Relaxed structures from a DFT study of gaseous C2H5I; name: iodoethane

They can include metastable forms and fragments. An ion may have rearranged or come apart. Learned potentials proposed many of the starting structures.

The cation of the molecule with SMILES CCI (2 C, 5 H and 1 I atoms, charge +1, doublet), relaxed in ωB97X-D3(BJ):
8
pbc="F F F"
C -0.822 -0.116 -0.143
C 0.668 -0.136 0.077
I 1.466 1.814 0.531
H -1.124 -1.145 -0.365
H -1.364 0.21 0.745
H -1.103 0.507 -0.992
H 1.269 -0.419 -0.791
H 1.009 -0.716 0.94

The anion of the molecule with SMILES CCI (2 C, 5 H and 1 I atoms, charge -1, doublet), relaxed in ωB97X-D3(BJ):
8
pbc="F F F"
C -0.77 0.167 0.152
C 0.084 -0.864 -0.496
I 2.884 1.876 0.808
H -1.307 -0.239 1.024
H -0.155 1.003 0.491
H -1.542 0.548 -0.532
H 1.161 -0.744 -0.496
H -0.355 -1.746 -0.952

The neutral form of the molecule with SMILES C[CH]I (2 C, 4 H and 1 I atoms, doublet), relaxed in ωB97X-D3(BJ):
7
pbc="F F F"
C -0.71 -0.038 -0.011
C 0.74 0.234 -0.181
I 2.129 -1.072 0.556
H -1.037 0.131 1.024
H -1.297 0.621 -0.657
H -0.952 -1.075 -0.258
H 1.127 1.2 -0.472

The cation of the molecule with SMILES C[CH]I (2 C, 4 H and 1 I atoms, charge +1, singlet), relaxed in ωB97X-D3(BJ):
7
pbc="F F F"
C -0.689 -0.02 0.129
C 0.724 0.148 -0.141
I 2.033 -1.302 -0.29
H -0.934 0.597 1.009
H -1.241 0.472 -0.69
H -1.012 -1.049 0.262
H 1.118 1.154 -0.279

The anion of the molecule with SMILES C[CH]I (2 C, 4 H and 1 I atoms, charge -1, singlet), relaxed in ωB97X-D3(BJ):
7
pbc="F F F"
C -0.669 -0.011 0.103
C 0.58 -0.007 -0.777
I 2.178 -0.97 0.512
H -0.582 0.445 1.107
H -1.44 0.553 -0.446
H -1.058 -1.027 0.244
H 0.991 1.017 -0.741

The neutral form of the molecule with SMILES [CH2]CI (2 C, 4 H and 1 I atoms, doublet), relaxed in ωB97X-D3(BJ):
7
pbc="F F F"
C -0.872 0.297 -0.004
C 0.324 -0.455 0.16
I 2.038 0.8 -0.678
H -1.414 0.271 -0.942
H -1.164 1.035 0.733
H 0.42 -1.348 -0.448
H 0.667 -0.599 1.179

The cation of the molecule with SMILES [CH2]CI (2 C, 4 H and 1 I atoms, charge +1, singlet), relaxed in ωB97X-D3(BJ):
7
pbc="F F F"
C -0.565 0.471 -0.134
C 0.237 -0.655 0.272
I 1.538 0.863 -0.648
H -1.132 0.42 -1.056
H -0.872 1.204 0.604
H 0.267 -1.543 -0.349
H 0.527 -0.759 1.311

The anion of the molecule with SMILES [CH2]CI (2 C, 4 H and 1 I atoms, charge -1, singlet), relaxed in ωB97X-D3(BJ):
7
pbc="F F F"
C -1.178 0.003 0.098
C 0.069 0.085 0.544
I 3.327 -0.264 -1.932
H -1.384 -0.16 -0.955
H -2.036 0.093 0.76
H 0.929 -0.006 -0.116
H 0.272 0.249 1.6
